Relaxed structures from a DFT study of interstitial Cl at the Frank partial of interstitial type in Si (Fd-3m)

They can include metastable forms and reference structures, such as a clean host or a free molecule. Learned potentials proposed many of the starting structures, and made any amorphous part.

The defect in the dipole's cell (ClSi624, charge +1), relaxed in r2SCAN:
625
Lattice="20.0514 -20.3168 -0.0005 20.2121 20.3168 -0.0013 0 0 15.3992" pbc="T T T"
Si 25.354 -12.403 0.022
Si 18.646 -9.761 0.019
Si 14.119 -9.157 0.004
Si 20.895 -9.016 0.04
Si 14.135 -6.766 0.043
Si 18.798 9.022 0.039
Si 25.564 9.245 0.019
Si 21.043 9.78 0.018
Si 14.342 12.386 0.025
Si 25.369 -10.063 0.061
Si 27.656 -9.543 0.106
Si 27.657 -7.166 0.126
Si 20.92 -6.665 0.08
Si 23.199 -5.983 0.101
Si 16.37 -5.897 0.068
Si 23.241 -3.606 0.142
Si 16.384 -3.518 0.118
Si 11.802 -2.805 0.121
Si 18.662 -2.739 0.13
Si 21.032 2.753 0.128
Si 27.912 2.842 0.095
Si 23.308 3.541 0.12
Si 16.452 3.602 0.14
Si 23.322 5.929 0.066
Si 16.496 5.977 0.1
Si 9.777 6.552 0.133
Si 18.773 6.671 0.079
Si 25.531 6.868 0.077
Si 12.043 7.128 0.121
Si 12.043 9.506 0.107
Si 14.325 10.044 0.061
Si 29.932 -6.624 0.151
Si 29.959 -4.248 0.223
Si 25.527 -2.906 0.171
Si 18.712 -0.367 0.192
Si 20.987 0.379 0.194
Si 14.167 2.89 0.167
Si 9.757 4.158 0.177
Si 25.518 -0.481 0.284
Si 14.178 0.471 0.28
Si 11.916 -0.293 0.427
Si 27.775 0.277 0.429
Si 8.298 -1.328 1.472
Si 31.378 1.341 1.473
Si 6.011 -1.127 1.595
Si 33.668 1.143 1.603
Si 35.848 -1.951 1.743
Si 33.738 -1.12 1.664
Si 5.949 1.132 1.653
Si 3.837 1.958 1.739
Si 37.805 1.981 1.735
Si 22.084 18.361 1.732
Si 19.74 -19.143 1.752
Si 17.551 -15.995 1.834
Si 6.383 -4.747 1.844
Si 8.504 -3.621 1.842
Si 31.184 3.645 1.83
Si 33.301 4.783 1.835
Si 22.125 16.023 1.833
Si 19.936 19.164 1.753
Si 24.114 -16.061 1.87
Si 19.747 -15.204 1.853
Si 26.44 -13.258 1.946
Si 13.078 -13.206 1.866
Si 19.751 -12.873 1.897
Si 15.262 -12.23 1.887
Si 21.986 -12.148 1.919
Si 15.272 -9.872 1.925
Si 10.81 -9.562 1.89
Si 17.501 -9.019 1.947
Si 10.857 -7.184 1.887
Si 33.337 -4.744 1.902
Si 35.629 -4.252 1.871
Si 6.359 4.736 1.899
Si 28.84 7.226 1.883
Si 22.191 9.042 1.947
Si 28.887 9.608 1.888
Si 24.408 9.927 1.938
Si 17.707 12.152 1.92
Si 24.423 12.279 1.894
Si 19.937 12.889 1.896
Si 13.257 13.246 1.948
Si 26.609 13.247 1.87
Si 19.936 15.22 1.854
Si 28.742 -10.456 2.034
Si 22.008 -9.814 1.961
Si 24.284 -9.191 1.986
Si 24.307 -6.828 2.023
Si 17.519 -6.657 1.988
Si 26.589 -6.217 2.048
Si 12.98 -6.025 1.971
Si 19.781 -5.885 2.008
Si 12.969 -3.59 2.036
Si 24.471 2.749 2.044
Si 26.729 3.613 2.021
Si 19.914 5.895 2.007
Si 26.719 6.064 1.962
Si 13.111 6.195 2.047
Si 22.173 6.678 1.989
Si 15.389 6.82 2.022
Si 8.694 7.484 2.043
Si 15.412 9.182 1.987
Si 17.684 9.817 1.96
Si 10.961 10.414 2.04
Si 31.012 -7.531 2.058
Si 26.626 -3.808 2.086
Si 19.814 -3.521 2.05
Si 28.904 -3.172 2.142
Si 22.102 -2.792 2.07
Si 15.23 -2.736 2.05
Si 22.127 -0.414 2.125
Si 17.574 0.421 2.125
Si 17.596 2.796 2.068
Si 10.792 3.152 2.136
Si 19.883 3.531 2.05
Si 13.072 3.792 2.083
Si 15.307 -0.342 2.177
Si 24.392 0.35 2.178
Si 28.819 -0.722 2.441
Si 10.879 0.718 2.426
Si 8.825 -0.061 3.335
Si 30.864 0.074 3.345
Si 5.033 -1.911 3.542
Si 32.536 -1.593 3.582
Si 2.877 -1.149 3.647
Si 36.797 1.17 3.648
Si 7.149 1.599 3.572
Si 34.64 1.937 3.552
Si 20.75 -18.34 3.682
Si 36.838 -1.144 3.668
Si 2.837 1.161 3.664
Si 18.926 18.357 3.682
Si 20.824 -15.999 3.774
Si 23.042 -15.264 3.797
Si 16.459 -15.228 3.766
Si 23.076 -12.951 3.841
Si 16.427 -12.906 3.807
Si 18.641 -12.1 3.825
Si 11.956 -10.225 3.815
Si 9.708 -6.528 3.801
Si 5.176 -4.197 3.756
Si 9.728 -4.139 3.788
Si 32.252 -3.881 3.82
Si 7.443 3.881 3.82
Si 29.962 4.172 3.779
Si 34.503 4.229 3.752
Si 29.987 6.566 3.798
Si 32.122 7.727 3.793
Si 25.579 9.198 3.849
Si 27.739 10.266 3.812
Si 21.047 12.121 3.825
Si 27.784 12.63 3.793
Si 16.618 12.955 3.842
Si 23.25 12.952 3.805
Si 16.648 15.268 3.798
Si 23.218 15.268 3.765
Si 18.86 16.015 3.774
Si 25.356 -12.399 3.87
Si 25.372 -10.056 3.908
Si 18.648 -9.76 3.868
Si 14.117 -9.16 3.852
Si 20.897 -9.013 3.889
Si 14.135 -6.768 3.892
Si 20.922 -6.663 3.929
Si 23.202 -5.977 3.95
Si 16.37 -5.898 3.917
Si 23.33 5.917 3.913
Si 16.495 5.975 3.949
Si 18.77 6.67 3.927
Si 25.562 6.799 3.886
Si 18.796 9.021 3.888
Si 21.039 9.779 3.865
Si 14.325 10.046 3.909
Si 14.342 12.39 3.872
Si 27.658 -9.533 3.953
Si 27.657 -7.152 3.969
Si 29.922 -6.575 3.983
Si 29.941 -4.174 4.031
Si 23.245 -3.601 3.991
Si 16.384 -3.519 3.968
Si 25.532 -2.894 4.018
Si 11.802 -2.808 3.97
Si 18.663 -2.74 3.979
Si 18.713 -0.368 4.042
Si 20.989 0.376 4.043
Si 21.04 2.749 3.976
Si 27.895 2.831 3.968
Si 14.166 2.889 4.017
Si 23.318 3.535 3.965
Si 16.451 3.6 3.989
Si 9.757 4.157 4.027
Si 9.778 6.551 3.982
Si 12.045 7.123 3.97
Si 12.046 9.499 3.954
Si 25.522 -0.469 4.13
Si 14.177 0.47 4.13
Si 11.916 -0.295 4.276
Si 27.777 0.303 4.288
Si 8.298 -1.328 5.32
Si 31.379 1.353 5.334
Si 6.011 -1.128 5.446
Si 33.727 -1.118 5.516
Si 5.95 1.132 5.503
Si 33.667 1.145 5.459
Si 19.735 -19.143 5.601
Si 35.839 -1.948 5.592
Si 3.839 1.958 5.588
Si 37.799 1.981 5.586
Si 22.085 18.361 5.581
Si 19.938 19.164 5.599
Si 24.113 -16.061 5.719
Si 17.553 -15.995 5.686
Si 19.748 -15.204 5.704
Si 13.08 -13.202 5.713
Si 19.751 -12.873 5.746
Si 15.263 -12.228 5.736
Si 10.81 -9.562 5.738
Si 10.857 -7.183 5.735
Si 6.383 -4.747 5.686
Si 33.338 -4.742 5.745
Si 35.629 -4.25 5.718
Si 8.504 -3.621 5.687
Si 31.185 3.655 5.681
Si 6.358 4.736 5.748
Si 33.303 4.787 5.688
Si 28.839 7.229 5.732
Si 28.887 9.61 5.735
Si 24.422 12.281 5.723
Si 19.937 12.889 5.746
Si 26.609 13.248 5.707
Si 19.935 15.22 5.704
Si 22.125 16.023 5.686
Si 26.44 -13.257 5.794
Si 21.986 -12.148 5.768
Si 15.273 -9.871 5.773
Si 22.008 -9.814 5.81
Si 24.285 -9.191 5.835
Si 17.502 -9.018 5.795
Si 17.519 -6.657 5.837
Si 12.98 -6.025 5.819
Si 26.719 6.066 5.818
Si 22.171 6.679 5.829
Si 22.19 9.043 5.79
Si 15.412 9.182 5.835
Si 17.684 9.818 5.81
Si 24.406 9.931 5.751
Si 17.707 12.153 5.769
Si 13.257 13.248 5.794
Si 28.742 -10.456 5.879
Si 31.011 -7.529 5.878
Si 24.307 -6.828 5.87
Si 26.589 -6.217 5.896
Si 19.782 -5.885 5.857
Si 26.628 -3.809 5.93
Si 12.969 -3.59 5.885
Si 19.815 -3.521 5.899
Si 22.103 -2.792 5.918
Si 15.23 -2.736 5.899
Si 24.471 2.749 5.9
Si 17.596 2.796 5.916
Si 19.882 3.531 5.894
Si 26.728 3.615 5.892
Si 13.072 3.792 5.933
Si 19.913 5.895 5.853
Si 13.111 6.195 5.898
Si 15.389 6.82 5.87
Si 8.694 7.484 5.891
Si 10.96 10.416 5.875
Si 28.905 -3.168 5.99
Si 22.128 -0.415 5.976
Si 15.307 -0.342 6.027
Si 24.394 0.35 6.026
Si 17.574 0.421 5.974
Si 10.792 3.152 5.986
Si 28.815 -0.718 6.297
Si 10.879 0.718 6.275
Si 8.825 -0.063 7.184
Si 30.859 0.086 7.204
Si 5.033 -1.916 7.392
Si 32.526 -1.594 7.437
Si 7.151 1.599 7.423
Si 34.635 1.938 7.411
Si 20.752 -18.342 7.529
Si 2.878 -1.151 7.497
Si 36.846 -1.144 7.51
Si 2.839 1.16 7.513
Si 36.794 1.17 7.501
Si 18.931 18.356 7.527
Si 20.825 -16.001 7.624
Si 23.042 -15.266 7.646
Si 16.459 -15.228 7.617
Si 7.569 -7.668 7.636
Si 9.708 -6.519 7.646
Si 5.18 -4.204 7.604
Si 9.727 -4.133 7.635
Si 29.968 4.188 7.629
Si 34.501 4.231 7.606
Si 29.993 6.583 7.647
Si 32.128 7.736 7.641
Si 27.734 10.292 7.648
Si 16.646 15.268 7.646
Si 23.223 15.257 7.614
Si 18.859 16.014 7.624
Si 23.073 -12.954 7.69
Si 16.43 -12.906 7.655
Si 25.354 -12.403 7.719
Si 18.642 -12.101 7.674
Si 11.958 -10.216 7.664
Si 18.647 -9.76 7.716
Si 14.12 -9.156 7.701
Si 20.896 -9.016 7.738
Si 14.136 -6.765 7.741
Si 32.259 -3.888 7.667
Si 7.443 3.882 7.67
Si 25.524 6.88 7.686
Si 18.798 9.021 7.737
Si 25.561 9.253 7.674
Si 21.043 9.78 7.713
Si 21.05 12.12 7.673
Si 14.342 12.386 7.717
Si 23.258 12.938 7.652
Si 16.617 12.954 7.69
Si 25.369 -10.063 7.756
Si 27.655 -9.544 7.8
Si 27.654 -7.166 7.812
Si 20.92 -6.665 7.778
Si 29.927 -6.62 7.813
Si 23.199 -5.984 7.799
Si 16.371 -5.897 7.766
Si 29.96 -4.244 7.833
Si 23.242 -3.608 7.839
Si 16.384 -3.518 7.817
Si 11.802 -2.804 7.819
Si 18.662 -2.739 7.827
Si 21.031 2.753 7.824
Si 27.906 2.843 7.841
Si 23.305 3.541 7.807
Si 16.452 3.602 7.838
Si 23.32 5.93 7.759
Si 16.496 5.977 7.798
Si 9.778 6.553 7.831
Si 18.773 6.671 7.775
Si 12.043 7.129 7.818
Si 12.042 9.507 7.8
Si 14.325 10.044 7.756
Si 25.531 -2.912 7.866
Si 18.712 -0.367 7.892
Si 20.988 0.378 7.89
Si 14.167 2.89 7.867
Si 9.757 4.158 7.876
Si 25.52 -0.489 7.975
Si 14.178 0.471 7.979
Si 11.916 -0.293 8.125
Si 27.773 0.258 8.171
Si 8.298 -1.33 9.171
Si 31.362 1.343 9.216
Si 6.01 -1.129 9.295
Si 33.655 1.14 9.313
Si 19.741 -19.146 9.45
Si 35.855 -1.952 9.434
Si 33.746 -1.125 9.354
Si 5.95 1.131 9.352
Si 3.839 1.958 9.438
Si 37.805 1.978 9.433
Si 22.085 18.357 9.431
Si 19.938 19.161 9.449
Si 17.554 -15.998 9.535
Si 6.384 -4.75 9.539
Si 8.505 -3.623 9.539
Si 31.172 3.669 9.539
Si 33.302 4.789 9.542
Si 22.128 16.017 9.534
Si 24.114 -16.061 9.569
Si 19.749 -15.206 9.553
Si 26.44 -13.258 9.644
Si 13.085 -13.195 9.561
Si 19.748 -12.877 9.596
Si 15.268 -12.226 9.584
Si 21.983 -12.153 9.618
Si 15.274 -9.867 9.623
Si 10.815 -9.54 9.583
Si 17.503 -9.017 9.644
Si 10.857 -7.168 9.582
Si 33.34 -4.756 9.592
Si 35.629 -4.252 9.568
Si 26.634 3.816 9.608
Si 6.359 4.736 9.598
Si 26.677 6.214 9.609
Si 28.844 7.289 9.563
Si 22.191 9.047 9.642
Si 28.883 9.655 9.573
Si 24.413 9.922 9.615
Si 17.707 12.152 9.617
Si 24.426 12.274 9.583
Si 19.939 12.888 9.595
Si 13.259 13.237 9.641
Si 26.612 13.243 9.562
Si 19.936 15.219 9.552
Si 28.741 -10.457 9.73
Si 22.003 -9.821 9.66
Si 24.279 -9.204 9.684
Si 31.01 -7.526 9.736
Si 24.298 -6.845 9.719
Si 17.519 -6.655 9.687
Si 26.581 -6.246 9.743
Si 12.982 -6.018 9.668
Si 19.781 -5.885 9.706
Si 12.97 -3.585 9.734
Si 19.813 -3.52 9.749
Si 15.232 -2.733 9.749
Si 19.88 3.534 9.745
Si 19.913 5.898 9.704
Si 13.11 6.198 9.746
Si 22.17 6.686 9.68
Si 15.389 6.821 9.72
Si 8.693 7.484 9.741
Si 15.412 9.183 9.684
Si 17.685 9.817 9.659
Si 10.959 10.418 9.73
Si 26.625 -3.847 9.769
Si 28.94 -3.324 9.795
Si 22.103 -2.794 9.766
Si 22.127 -0.409 9.826
Si 17.574 0.423 9.824
Si 17.594 2.798 9.766
Si 24.452 2.775 9.75
Si 10.792 3.153 9.835
Si 13.072 3.794 9.782
Si 15.307 -0.339 9.877
Si 24.399 0.352 9.859
Si 28.889 -0.955 10.078
Si 10.878 0.718 10.126
Si 8.825 -0.063 11.034
Si 30.895 -0.021 11.044
Si 5.033 -1.916 11.242
Si 32.578 -1.641 11.28
Si 2.877 -1.153 11.346
Si 36.802 1.167 11.347
Si 7.15 1.599 11.272
Si 34.646 1.933 11.253
Si 20.752 -18.343 11.379
Si 36.842 -1.147 11.364
Si 2.839 1.159 11.362
Si 18.929 18.355 11.379
Si 20.825 -16.002 11.474
Si 23.042 -15.266 11.497
Si 16.46 -15.23 11.466
Si 23.073 -12.955 11.541
Si 16.425 -12.909 11.507
Si 18.637 -12.106 11.525
Si 11.975 -10.163 11.515
Si 7.571 -7.674 11.495
Si 9.71 -6.522 11.501
Si 5.18 -4.204 11.456
Si 9.728 -4.135 11.488
Si 32.265 -3.918 11.522
Si 7.443 3.881 11.52
Si 34.505 4.225 11.453
Si 30.043 4.446 11.474
Si 30.035 6.766 11.498
Si 32.177 7.813 11.492
Si 25.57 9.234 11.549
Si 27.74 10.282 11.513
Si 21.05 12.121 11.524
Si 23.258 12.938 11.506
Si 16.618 12.953 11.54
Si 16.648 15.266 11.496
Si 23.223 15.257 11.465
Si 18.86 16.013 11.474
Si 25.353 -12.404 11.57
Si 25.369 -10.064 11.608
Si 18.64 -9.767 11.567
Si 14.135 -9.132 11.552
Si 20.888 -9.027 11.588
Si 14.143 -6.749 11.592
Si 20.906 -6.68 11.628
Si 23.183 -6.015 11.649
Si 16.377 -5.889 11.617
Cl 28.439 1.616 11.6
Si 27.774 3.695 11.63
Si 23.319 5.938 11.612
Si 16.495 5.978 11.649
Si 18.772 6.672 11.627
Si 25.539 6.85 11.583
Si 18.798 9.022 11.587
Si 21.043 9.78 11.565
Si 14.325 10.045 11.608
Si 14.342 12.386 11.57
Si 27.655 -9.545 11.653
Si 27.656 -7.167 11.668
Si 29.929 -6.617 11.685
Si 29.96 -4.237 11.734
Si 23.209 -3.649 11.69
Si 16.387 -3.512 11.668
Si 25.496 -2.996 11.714
Si 11.802 -2.805 11.67
Si 18.665 -2.736 11.678
Si 18.713 -0.364 11.742
Si 20.988 0.383 11.742
Si 21.027 2.756 11.675
Si 14.166 2.891 11.717
Si 16.452 3.603 11.689
Si 23.296 3.557 11.661
Si 9.757 4.158 11.726
Si 9.777 6.552 11.682
Si 12.043 7.128 11.669
Si 12.043 9.506 11.652
Si 25.406 -0.584 11.828
Si 14.177 0.472 11.829
Si 27.719 -0.479 12.043
Si 11.916 -0.293 11.976
Si 8.297 -1.33 13.021
Si 31.401 1.324 12.999
Si 6.01 -1.129 13.145
Si 33.751 -1.133 13.215
Si 5.949 1.131 13.202
Si 33.682 1.131 13.159
Si 19.74 -19.146 13.3
Si 35.859 -1.958 13.295
Si 3.839 1.958 13.288
Si 37.805 1.978 13.282
Si 22.085 18.357 13.281
Si 19.937 19.161 13.3
Si 24.114 -16.061 13.419
Si 17.554 -15.998 13.385
Si 19.749 -15.207 13.404
Si 13.082 -13.201 13.417
Si 19.747 -12.877 13.447
Si 15.265 -12.229 13.438
Si 10.815 -9.542 13.444
Si 10.857 -7.169 13.44
Si 6.384 -4.75 13.391
Si 35.633 -4.257 13.421
Si 8.505 -3.623 13.39
Si 31.163 3.645 13.357
Si 6.359 4.736 13.448
Si 33.291 4.782 13.376
Si 24.426 12.274 13.437
Si 19.939 12.888 13.446
Si 26.612 13.244 13.416
Si 19.936 15.219 13.404
Si 22.128 16.017 13.385
Si 26.44 -13.258 13.494
Si 21.982 -12.154 13.469
Si 15.273 -9.869 13.475
Si 22.002 -9.821 13.511
Si 24.279 -9.205 13.537
Si 17.501 -9.018 13.497
Si 17.518 -6.656 13.539
Si 12.982 -6.018 13.521
Si 33.343 -4.758 13.454
Si 22.171 6.685 13.537
Si 28.842 7.284 13.452
Si 22.191 9.047 13.495
Si 15.412 9.183 13.536
Si 28.883 9.651 13.45
Si 17.685 9.817 13.51
Si 24.413 9.922 13.477
Si 17.707 12.152 13.469
Si 13.26 13.236 13.499
Si 28.741 -10.457 13.582
Si 31.013 -7.532 13.598
Si 24.297 -6.846 13.574
Si 26.58 -6.25 13.6
Si 19.781 -5.885 13.558
Si 26.611 -3.851 13.647
Si 12.97 -3.585 13.586
Si 19.813 -3.52 13.6
Si 22.103 -2.793 13.62
Si 15.232 -2.733 13.6
Si 17.595 2.798 13.617
Si 24.45 2.772 13.586
Si 19.88 3.534 13.599
Si 13.072 3.794 13.633
Si 19.913 5.898 13.555
Si 13.11 6.198 13.597
Si 26.682 6.19 13.553
Si 15.389 6.821 13.571
Si 8.693 7.483 13.592
Si 10.96 10.414 13.584
Si 28.916 -3.314 13.733
Si 22.126 -0.408 13.674
Si 15.307 -0.339 13.727
Si 17.574 0.423 13.674
Si 24.397 0.357 13.739
Si 10.792 3.153 13.685
Si 26.649 3.775 13.671
Si 10.879 0.719 13.976
Si 28.851 -0.936 14.113
Si 8.825 -0.062 14.884
Si 30.878 0.058 14.873
Si 5.032 -1.916 15.092
Si 32.548 -1.606 15.133
Si 7.15 1.599 15.122
Si 34.649 1.937 15.102
Si 20.751 -18.342 15.23
Si 2.877 -1.151 15.196
Si 36.846 -1.145 15.218
Si 2.839 1.16 15.212
Si 36.804 1.169 15.199
Si 18.931 18.356 15.232
Si 20.825 -16.001 15.324
Si 23.042 -15.266 15.347
Si 16.456 -15.229 15.312
Si 5.18 -4.204 15.307
Si 9.728 -4.134 15.34
Si 29.974 4.18 15.322
Si 34.496 4.23 15.295
Si 29.992 6.576 15.347
Si 32.127 7.733 15.343
Si 16.648 15.266 15.35
Si 23.223 15.257 15.316
Si 18.86 16.014 15.325
Si 23.074 -12.954 15.391
Si 16.428 -12.906 15.358
Si 18.641 -12.101 15.376
Si 11.957 -10.219 15.366
Si 7.569 -7.669 15.351
Si 9.709 -6.52 15.355
Si 32.255 -3.895 15.371
Si 7.443 3.882 15.37
Si 27.734 10.29 15.377
Si 21.05 12.12 15.376
Si 23.258 12.938 15.359
Si 16.618 12.953 15.392
